Relaxed structures: Pm-3m KZnF3(110) on R-3m RbLuS2(10-14)

3 cells of KZnF3(110) on 2 of RbLuS2(10-14), with [001] along [1-210]; the film is strained by +3.6% and −2.1% in the plane and −0.6% along its normal. The learned potential PET-MAD placed the film on the substrate, for up to three pairs of terminations. DFT then relaxed up to 6 Å on each side of the interface, with the rest of the substrate held and the rest of the film rigid, and the same atoms of each slab alone.

The interface (63 F, 21 K, 14 Lu, 14 Rb, 28 S and 21 Zn atoms), relaxed in r2SCAN+rVV10:
161
Lattice="3.9486 0 0 0 17.7261 0 0 0 53.76" pbc="T T F"
Rb 0.007 7.064 7.126
Rb 0.007 15.927 7.126
S 1.977 0.896 7.183
S 1.977 9.759 7.183
S 1.977 4.453 7.631
S 1.977 13.316 7.631
Lu 0.001 2.577 7.653
Lu 0.001 11.44 7.653
S 0.001 2.658 10.225
S 0.001 11.521 10.225
Rb 1.977 0.02 10.315
Lu 1.975 4.531 10.329
Rb 1.977 8.883 10.315
Lu 1.975 13.394 10.329
S 0 6.333 10.545
S 0 15.196 10.545
S 1.974 4.435 13.042
S 1.974 13.298 13.042
Rb 0 1.827 13.278
Lu 0 6.258 13.278
Rb 0 10.69 13.278
Lu 0 15.121 13.278
S 1.974 8.081 13.514
S 1.974 16.944 13.514
S 0 6.194 15.975
S 0 15.057 15.975
Rb 1.974 3.586 16.21
Lu 1.974 8.017 16.21
Rb 1.974 12.449 16.21
Lu 1.974 16.88 16.21
S 0 0.977 16.446
S 0 9.84 16.446
S 1.974 7.953 18.907
S 1.974 16.816 18.907
Lu 0 0.913 19.143
Rb 0 5.345 19.143
Lu 0 9.776 19.143
Rb 0 14.208 19.143
S 1.974 2.736 19.378
S 1.974 11.599 19.378
S 0 0.873 21.828
S 0 9.699 21.828
Lu 1.974 2.694 22.076
Rb 1.974 7.114 22.116
Lu 1.974 11.52 22.081
Rb 1.974 15.962 22.138
S 0 4.541 22.291
S 0 13.334 22.312
S 1.975 2.682 24.735
S 1.975 11.393 24.773
Rb 3.948 8.883 24.928
Rb 3.945 17.703 24.943
Lu 0 4.489 24.973
Lu 0.002 13.243 24.993
S 1.975 14.987 25.364
S 1.972 6.301 25.501
F 0.01 3.962 27.064
F 0.011 12.716 27.147
F 0.018 0.807 27.364
K 1.99 2.346 28.005
F 1.995 10.927 28.355
Zn 0.021 11.272 28.441
K 1.992 14.129 28.367
Zn 0.026 5.199 28.523
K 1.997 8.098 28.465
F 1.997 16.827 28.569
Zn 0.023 17.114 28.594
F 1.999 5.375 28.689
F 0.024 6.839 29.738
F 0.022 9.627 29.659
F 0.022 15.448 29.744
F 0.027 3.764 29.891
F 0.025 12.556 29.933
F 0.026 0.696 30.069
F 2 8.262 31.244
Zn 0.027 2.284 31.266
F 2.001 2.335 31.325
K 2.001 5.147 31.331
Zn 0.026 8.216 31.259
K 1.999 11.172 31.287
Zn 0.026 14.126 31.276
F 2 14.091 31.286
K 2 17.087 31.324
F 0.027 0.826 32.687
F 0.027 3.78 32.687
F 0.027 6.735 32.687
F 0.027 9.689 32.687
F 0.027 12.643 32.687
F 0.027 15.598 32.687
K 2.001 2.303 34.105
Zn 0.027 5.258 34.105
F 2.001 5.258 34.105
K 2.001 8.212 34.105
Zn 0.027 11.166 34.105
F 2.001 11.166 34.105
K 2.001 14.121 34.105
Zn 0.027 17.075 34.105
F 2.001 17.075 34.105
F 0.027 0.826 35.523
F 0.027 3.78 35.523
F 0.027 6.735 35.523
F 0.027 9.689 35.523
F 0.027 12.643 35.523
F 0.027 15.598 35.523
Zn 0.027 2.303 36.941
F 2.001 2.303 36.941
K 2.001 5.258 36.941
Zn 0.027 8.212 36.941
F 2.001 8.212 36.941
K 2.001 11.166 36.941
Zn 0.027 14.121 36.941
F 2.001 14.121 36.941
K 2.001 17.075 36.941
F 0.027 0.826 38.358
F 0.027 3.78 38.358
F 0.027 6.735 38.358
F 0.027 9.689 38.358
F 0.027 12.643 38.358
F 0.027 15.598 38.358
K 2.001 2.303 39.776
Zn 0.027 5.258 39.776
F 2.001 5.258 39.776
K 2.001 8.212 39.776
Zn 0.027 11.166 39.776
F 2.001 11.166 39.776
K 2.001 14.121 39.776
Zn 0.027 17.075 39.776
F 2.001 17.075 39.776
F 0.027 0.826 41.194
F 0.027 3.78 41.194
F 0.027 6.735 41.194
F 0.027 9.689 41.194
F 0.027 12.643 41.194
F 0.027 15.598 41.194
Zn 0.026 2.294 42.616
F 1.999 2.333 42.622
K 2.001 5.197 42.601
Zn 0.026 8.203 42.616
F 1.999 8.242 42.622
K 2.001 11.105 42.601
Zn 0.026 14.111 42.616
F 1.999 14.15 42.622
K 2.001 17.014 42.601
F 0.027 0.699 43.871
F 0.027 6.607 43.871
F 0.027 12.516 43.871
F 0.026 3.672 44.164
F 0.026 9.58 44.164
F 0.026 15.489 44.164
Zn 0.028 5.296 45.389
Zn 0.028 11.205 45.389
Zn 0.028 17.114 45.389
K 1.998 2.136 45.531
F 2.002 4.916 45.499
K 1.998 8.045 45.531
F 2.002 10.824 45.499
K 1.998 13.953 45.531
F 2.002 16.733 45.499
F 0.024 0.837 46.587
F 0.024 6.745 46.587
F 0.024 12.654 46.587

The strained slab of Pm-3m KZnF3(110) alone (63 F, 21 K and 21 Zn atoms), relaxed in r2SCAN+rVV10:
105
Lattice="3.9486 0 0 0 17.7261 0 0 0 33.6" pbc="T T F"
F 0.015 0.831 7.154
F 0.015 6.739 7.155
F 0.015 12.648 7.155
K 1.989 2.141 8.199
F 1.988 4.904 8.238
K 1.989 8.05 8.199
F 1.988 10.813 8.238
K 1.989 13.958 8.199
F 1.988 16.722 8.239
Zn 0.014 5.293 8.355
Zn 0.014 11.201 8.355
Zn 0.014 17.11 8.355
F 0.014 3.666 9.572
F 0.014 9.575 9.572
F 0.014 15.484 9.573
F 0.011 0.694 9.872
F 0.011 6.603 9.872
F 0.011 12.511 9.872
Zn 0.014 2.291 11.122
F 1.989 2.326 11.122
K 1.988 5.195 11.144
Zn 0.014 8.2 11.122
F 1.989 8.235 11.122
K 1.988 11.104 11.144
Zn 0.014 14.109 11.122
F 1.989 14.143 11.122
K 1.988 17.012 11.144
F 0.015 0.822 12.546
F 0.015 3.776 12.546
F 0.015 6.731 12.546
F 0.015 9.685 12.546
F 0.015 12.639 12.546
F 0.015 15.594 12.546
K 1.989 2.299 13.964
Zn 0.015 5.253 13.964
F 1.989 5.253 13.964
K 1.989 8.208 13.964
Zn 0.015 11.162 13.964
F 1.989 11.162 13.964
K 1.989 14.117 13.964
Zn 0.015 17.071 13.964
F 1.989 17.071 13.964
F 0.015 0.822 15.382
F 0.015 3.776 15.382
F 0.015 6.731 15.382
F 0.015 9.685 15.382
F 0.015 12.639 15.382
F 0.015 15.594 15.382
Zn 0.015 2.299 16.8
F 1.989 2.299 16.8
K 1.989 5.253 16.8
Zn 0.015 8.208 16.8
F 1.989 8.208 16.8
K 1.989 11.162 16.8
Zn 0.015 14.117 16.8
F 1.989 14.117 16.8
K 1.989 17.071 16.8
F 0.015 0.822 18.217
F 0.015 3.776 18.217
F 0.015 6.731 18.217
F 0.015 9.685 18.217
F 0.015 12.639 18.217
F 0.015 15.594 18.217
K 1.989 2.299 19.635
Zn 0.015 5.253 19.635
F 1.989 5.253 19.635
K 1.989 8.208 19.635
Zn 0.015 11.162 19.635
F 1.989 11.162 19.635
K 1.989 14.117 19.635
Zn 0.015 17.071 19.635
F 1.989 17.071 19.635
F 0.015 0.822 21.053
F 0.015 3.776 21.053
F 0.015 6.731 21.053
F 0.015 9.685 21.053
F 0.015 12.639 21.053
F 0.015 15.594 21.053
Zn 0.014 2.29 22.475
F 1.987 2.329 22.481
K 1.989 5.193 22.46
Zn 0.014 8.199 22.475
F 1.987 8.238 22.481
K 1.989 11.101 22.46
Zn 0.014 14.107 22.475
F 1.987 14.146 22.481
K 1.989 17.01 22.46
F 0.015 0.695 23.731
F 0.015 6.603 23.731
F 0.015 12.512 23.731
F 0.014 3.667 24.023
F 0.014 9.576 24.023
F 0.014 15.485 24.023
Zn 0.016 5.292 25.248
Zn 0.016 11.201 25.248
Zn 0.016 17.11 25.248
K 1.986 2.132 25.39
F 1.99 4.912 25.358
K 1.986 8.04 25.39
F 1.99 10.82 25.358
K 1.986 13.949 25.39
F 1.99 16.729 25.358
F 0.012 0.833 26.446
F 0.012 6.741 26.446
F 0.012 12.65 26.446
